Relaxed surfaces of Zn2GaSbN4 (Pmn21)

Miller indices refer to the conventional cell with roughly a = 6.6 Å, b = 5.7 Å, c = 5.4 Å. A slab's termination, or an adsorbate's site, needn't be the most stable one. Unless it was free, the lattice is the bulk crystal's, which may come from another functional.

A (010) slab (4 Ga, 16 N, 4 Sb and 8 Zn atoms), relaxed in r2SCAN:
32
Lattice="5.3483 0 0 0 6.4973 0 0 0 23.827" pbc="T T F"
N 3.324 1.596 7.171
N 3.324 4.902 7.171
Zn 5.226 1.616 7.419
Zn 5.226 4.881 7.419
Ga 2.702 0 8.032
N 0.749 0 8.14
Sb 2.708 3.249 8.053
N 0.702 3.249 8.159
N 3.358 0 9.936
Sb 0.001 0 10.029
N 3.407 3.249 9.962
Ga 5.346 3.249 10.037
Zn 2.702 1.632 10.939
N 0.653 1.651 10.941
N 0.653 4.846 10.941
Zn 2.702 4.865 10.939
Zn 0.028 1.617 12.889
N 3.328 1.597 12.886
Zn 0.028 4.881 12.889
N 3.328 4.9 12.886
Ga 2.672 0 13.79
Sb 2.675 3.249 13.798
N 0.733 0 13.865
N 0.684 3.249 13.891
N 3.376 0 15.668
N 3.423 3.249 15.687
Sb 0.034 0 15.774
Ga 0.028 3.249 15.795
Zn 2.552 1.633 16.408
Zn 2.552 4.865 16.408
N 0.65 1.653 16.656
N 0.65 4.844 16.656

A (110) slab (6 Ga, 24 N, 6 Sb and 12 Zn atoms), relaxed in r2SCAN:
48
Lattice="5.3483 0 0 0 8.6567 0 0 0 26.4531" pbc="T T F"
N 0.754 8.047 7.133
Ga 2.567 7.897 7.428
N 3.333 6.19 7.538
Zn 5.249 6.383 7.689
N 0.667 2.518 8.205
N 3.39 0.629 8.418
Sb 0.05 0.701 8.465
Zn 2.554 2.405 8.485
Sb 2.68 5.56 9.311
N 0.684 5.617 9.351
Zn 0.02 3.707 9.62
N 3.337 3.724 9.718
N 0.624 0 10.31
Zn 2.67 0.025 10.372
N 3.402 6.819 10.697
Ga 0.006 6.867 10.726
Ga 2.685 3.146 11.48
N 0.744 3.177 11.484
Zn 0.024 1.288 11.746
N 3.316 1.321 11.78
N 0.64 6.263 12.474
Zn 2.687 6.262 12.518
N 3.361 4.365 12.837
Sb 0.011 4.404 12.862
Sb 2.685 0.718 13.591
N 0.687 0.757 13.616
Zn 0.013 7.516 13.935
N 3.314 7.515 13.98
N 0.642 3.801 14.673
Zn 2.699 3.834 14.707
N 3.418 1.945 14.969
Ga 0.011 1.976 14.973
Ga 2.68 6.912 15.727
N 0.727 6.96 15.756
N 3.298 5.122 16.143
Zn 5.344 5.097 16.081
N 0.663 1.398 16.735
Zn 2.695 1.415 16.833
Sb 0.006 8.219 17.142
N 3.358 8.162 17.103
Zn 5.228 2.717 17.968
Sb 2.724 4.421 17.988
N 0.716 4.493 18.035
N 3.341 2.604 18.248
Zn 2.575 7.395 18.764
N 0.659 7.589 18.915
Ga 5.241 5.882 19.026
N 3.428 5.732 19.32

A (120) slab (8 Ga, 32 N, 8 Sb and 16 Zn atoms), relaxed in r2SCAN:
64
Lattice="5.3483 0 0 0 14.198 0 0 0 25.6354" pbc="T T F"
N 3.333 3.704 7.178
Zn 5.242 3.863 7.382
N 0.759 5.6 7.364
Ga 2.569 5.355 7.609
N 3.332 0.664 8.494
Sb 2.701 2.515 8.647
Zn 5.235 0.805 8.719
N 0.695 2.597 8.704
N 3.391 6.398 8.96
Sb 0.052 6.454 9.024
N 0.669 8.265 9.314
Zn 2.558 8.087 9.543
N 3.328 11.965 9.771
Ga 2.704 13.769 9.943
Zn 5.234 12.036 10.009
N 0.752 13.819 10.036
N 3.398 3.35 10.363
Ga 0.001 3.395 10.425
N 0.63 5.216 10.565
Zn 2.679 5.22 10.618
Zn 0.021 8.97 11.029
N 3.336 8.977 11.113
Sb 2.697 10.87 11.282
N 0.701 10.871 11.364
N 3.358 0.345 11.682
Sb 0.004 0.388 11.765
N 0.648 2.276 11.905
Zn 2.703 2.251 11.929
Zn 0.039 6.018 12.334
N 3.324 6.037 12.362
N 0.743 7.904 12.625
Ga 2.682 7.885 12.589
Ga 0.008 11.591 13.047
N 3.417 11.572 13.011
N 0.65 13.439 13.274
Zn 2.713 13.459 13.301
Zn 0.028 3.027 13.706
N 3.322 3.002 13.731
Sb 2.678 4.89 13.871
N 0.684 4.933 13.954
N 3.375 8.605 14.272
Sb 0.023 8.606 14.353
N 0.662 10.499 14.523
Zn 2.695 10.507 14.607
Zn 0.005 0.058 15.018
N 3.304 0.062 15.07
Ga 2.675 1.883 15.21
N 0.724 1.928 15.272
N 3.426 5.657 15.6
Zn 2.56 7.44 15.626
Ga 0.03 5.707 15.692
N 0.654 7.511 15.864
Zn 5.232 11.389 16.092
N 3.343 11.211 16.321
Sb 2.726 13.022 16.612
N 0.717 13.078 16.675
N 3.369 2.681 16.931
Zn 2.561 4.473 16.916
Sb 0.027 2.763 16.988
N 0.658 4.614 17.141
Ga 5.243 14.121 18.027
Zn 2.568 1.415 18.253
N 3.433 13.876 18.271
N 0.659 1.574 18.458

A (230) slab (14 Ga, 56 N, 14 Sb and 28 Zn atoms), relaxed in r2SCAN:
112
Lattice="5.3483 0 0 0 22.6016 0 0 0 27.4466" pbc="T T F"
N 0.758 22.161 7.138
N 3.33 20.253 7.157
Zn 5.239 20.436 7.342
Ga 2.568 21.943 7.407
N 3.391 0.527 8.633
Sb 0.049 0.589 8.693
N 0.67 2.42 8.799
N 0.756 8.041 8.796
N 3.328 17.376 8.815
Sb 2.698 19.233 8.75
N 0.691 19.322 8.795
N 3.336 6.144 8.85
Zn 2.557 2.256 9.049
Zn 5.253 6.306 9.035
Zn 5.231 17.542 9.022
Ga 2.569 7.842 9.057
N 3.392 9.022 10.292
Sb 0.053 9.084 10.348
Zn 0.023 3.316 10.416
N 0.668 10.918 10.417
N 3.326 14.645 10.429
Ga 2.702 16.458 10.383
N 3.394 20.26 10.358
Ga 5.343 20.309 10.415
N 0.625 22.135 10.362
Zn 2.674 22.144 10.427
N 3.339 3.313 10.513
N 0.687 5.24 10.524
Sb 2.683 5.193 10.472
N 0.748 16.518 10.468
Zn 2.558 10.768 10.669
Zn 5.233 14.742 10.655
Zn 0.026 0.529 12.023
N 0.628 8.047 12.031
Zn 0.022 11.818 12.038
N 3.354 17.43 12.018
N 0.645 19.369 12.009
Zn 2.699 19.356 12.044
N 3.317 0.554 12.059
N 0.746 2.434 12.14
Ga 2.688 2.403 12.127
Ga 0.011 6.212 12.111
N 3.405 6.167 12.073
Zn 2.675 8.062 12.084
N 3.337 11.837 12.121
N 0.701 13.747 12.139
Sb 2.697 13.737 12.06
Sb 0 17.479 12.096
N 3.364 3.344 13.693
Sb 0.015 3.379 13.727
N 0.642 5.281 13.714
Zn 0.038 9.048 13.69
N 3.324 9.072 13.717
Ga 2.681 10.934 13.72
N 3.417 14.636 13.694
Ga 0.007 14.657 13.727
N 0.65 16.519 13.729
Zn 0.016 20.326 13.695
N 3.316 20.31 13.733
Sb 2.689 22.212 13.72
Zn 2.69 5.265 13.752
N 0.743 10.955 13.753
Zn 2.712 16.543 13.757
N 0.69 22.248 13.753
Ga 0.013 0.586 15.319
N 3.42 0.556 15.307
N 3.375 11.844 15.307
N 0.663 13.754 15.326
Ga 2.685 19.379 15.336
N 0.643 2.436 15.387
Zn 2.7 2.461 15.424
Zn 0.025 6.235 15.403
N 3.319 6.222 15.437
Sb 2.674 8.112 15.35
N 0.68 8.162 15.428
Sb 0.022 11.855 15.387
Zn 2.696 13.773 15.409
Zn 0.001 17.529 15.363
N 3.303 17.544 15.416
N 0.731 19.425 15.373
Zn 2.559 10.849 16.791
Zn 5.232 14.823 16.778
N 3.361 20.351 16.923
N 0.665 22.278 16.934
Zn 0 3.447 17.019
Ga 2.669 5.282 17.032
N 3.422 9.073 16.979
N 0.652 10.946 17.018
N 3.343 14.673 17.029
Sb 0.009 20.398 16.975
Zn 2.697 22.275 17.031
N 3.299 3.456 17.084
N 0.719 5.331 17.089
Ga 0.028 9.134 17.063
Sb 2.728 16.507 17.098
N 0.717 16.569 17.155
Zn 5.231 0.734 18.398
Zn 2.557 8.049 18.424
Ga 5.243 17.749 18.389
Zn 2.579 19.285 18.412
N 3.344 0.57 18.648
N 0.654 8.215 18.631
N 0.662 19.447 18.597
N 3.365 6.269 18.651
Sb 0.023 6.358 18.696
N 3.43 17.55 18.651
Sb 2.723 2.4 18.753
N 0.717 2.462 18.814
Ga 5.243 3.649 20.04
Zn 2.564 5.156 20.104
N 3.432 3.43 20.308
N 0.656 5.338 20.29
